Relaxed surfaces of OSiBa3 (Pnma)

Miller indices refer to the conventional cell with roughly a = 7.6 Å, b = 10.7 Å, c = 7.5 Å. A slab's termination, or an adsorbate's site, needn't be the most stable one. Unless it was free, the lattice is the bulk crystal's, which may come from another functional.

A (010) slab (24 Ba, 8 O and 8 Si atoms), relaxed in r2SCAN+rVV10 with the first 12 atoms held:
40
Lattice="7.5053 0 0 0 15.1453 0 0 0 26.4879" pbc="T T F"
Ba 1.617 1.637 13.244
Ba 2.135 5.423 13.244
Ba 1.617 9.21 13.244
Ba 2.135 12.996 13.244
O 3.753 0 13.648
O 0 3.786 13.648
O 3.753 7.573 13.648
O 0 11.359 13.648
Ba 5.37 2.149 14.052
Ba 5.888 5.936 14.052
Ba 5.37 9.722 14.052
Ba 5.888 13.508 14.052
Ba 5.798 1.566 8.103
Ba 5.824 5.846 8.09
O 3.777 0.273 8.542
O 7.31 3.718 8.483
O 0.788 11.292 8.516
O 3.793 7.114 8.613
Ba 2.352 13.12 8.603
Ba 1.913 1.862 8.73
Ba 1.966 9.244 8.669
Ba 2.029 5.424 8.837
Ba 6.991 11.531 10.563
Si 0.198 15.082 10.765
Si 3.726 3.535 10.903
Si 0.176 7.261 10.884
Ba 6.942 3.777 11.025
Ba 4.406 7.821 10.959
Ba 4.363 15.056 11.006
Si 3.663 11.19 11.138
Si 3.537 3.899 15.87
Si 0.009 0.237 16.068
Si 7.461 7.922 16.132
Ba 3.196 0.224 16.33
Ba 0.942 11.275 16.256
Ba 0.303 3.668 16.436
Ba 3.167 7.121 16.35
Si 4.315 11.794 16.563
Ba 5.688 9.429 18.355
Ba 6.155 13.838 18.41

A (010) slab (48 Ba, 16 O and 16 Si atoms), relaxed in r2SCAN+rVV10 with the first 52 atoms held:
80
Lattice="7.5053 0 0 0 15.1453 0 0 0 37.1757" pbc="T T F"
Ba 1.617 1.637 13.244
Ba 2.135 5.423 13.244
Ba 1.617 9.21 13.244
Ba 2.135 12.996 13.244
O 3.753 0 13.648
O 0 3.786 13.648
O 3.753 7.573 13.648
O 0 11.359 13.648
Ba 5.37 2.149 14.052
Ba 5.888 5.936 14.052
Ba 5.37 9.722 14.052
Ba 5.888 13.508 14.052
Si 7.433 0.228 16.32
Ba 0.544 3.674 16.32
Si 3.825 4.014 16.32
Ba 3.209 7.461 16.32
Si 7.433 7.8 16.32
Ba 0.544 11.247 16.32
Si 3.825 11.587 16.32
Ba 3.209 15.033 16.32
Ba 5.37 2.149 18.588
Ba 5.888 5.936 18.588
Ba 5.37 9.722 18.588
Ba 5.888 13.508 18.588
O 3.753 0 18.992
O 0 3.786 18.992
O 3.753 7.573 18.992
O 0 11.359 18.992
Ba 1.617 1.637 19.396
Ba 2.135 5.423 19.396
Ba 1.617 9.21 19.396
Ba 2.135 12.996 19.396
Ba 4.297 0.112 21.664
Si 3.68 3.559 21.664
Ba 6.961 3.898 21.664
Si 0.072 7.345 21.664
Ba 4.297 7.685 21.664
Si 3.68 11.131 21.664
Ba 6.961 11.471 21.664
Si 0.072 14.918 21.664
Ba 1.617 1.637 23.932
Ba 2.135 5.423 23.932
Ba 1.617 9.21 23.932
Ba 2.135 12.996 23.932
O 3.753 0 24.336
O 0 3.786 24.336
O 3.753 7.573 24.336
O 0 11.359 24.336
Ba 5.37 2.149 24.74
Ba 5.888 5.936 24.74
Ba 5.37 9.722 24.74
Ba 5.888 13.508 24.74
Ba 5.878 5.906 8.036
Ba 5.74 1.609 8.106
O 7.277 3.744 8.499
O 0.79 11.286 8.513
O 3.735 0.299 8.554
O 3.828 7.088 8.626
Ba 2.335 13.119 8.598
Ba 1.987 9.247 8.688
Ba 1.858 1.861 8.805
Ba 2.065 5.408 8.878
Ba 6.986 11.521 10.565
Si 0.158 15.094 10.835
Si 0.197 7.251 10.898
Si 3.678 3.505 11.011
Ba 6.892 3.812 11.024
Ba 4.434 7.839 10.962
Ba 4.345 15.02 11.002
Si 3.668 11.189 11.121
Si 3.53 3.893 26.583
Si 0.018 0.223 26.759
Si 7.462 7.933 26.805
Ba 3.194 0.237 27.034
Ba 0.975 11.264 26.993
Ba 0.299 3.662 27.127
Ba 3.151 7.11 27.053
Si 4.302 11.778 27.232
Ba 5.687 9.427 29.03
Ba 6.145 13.82 29.092
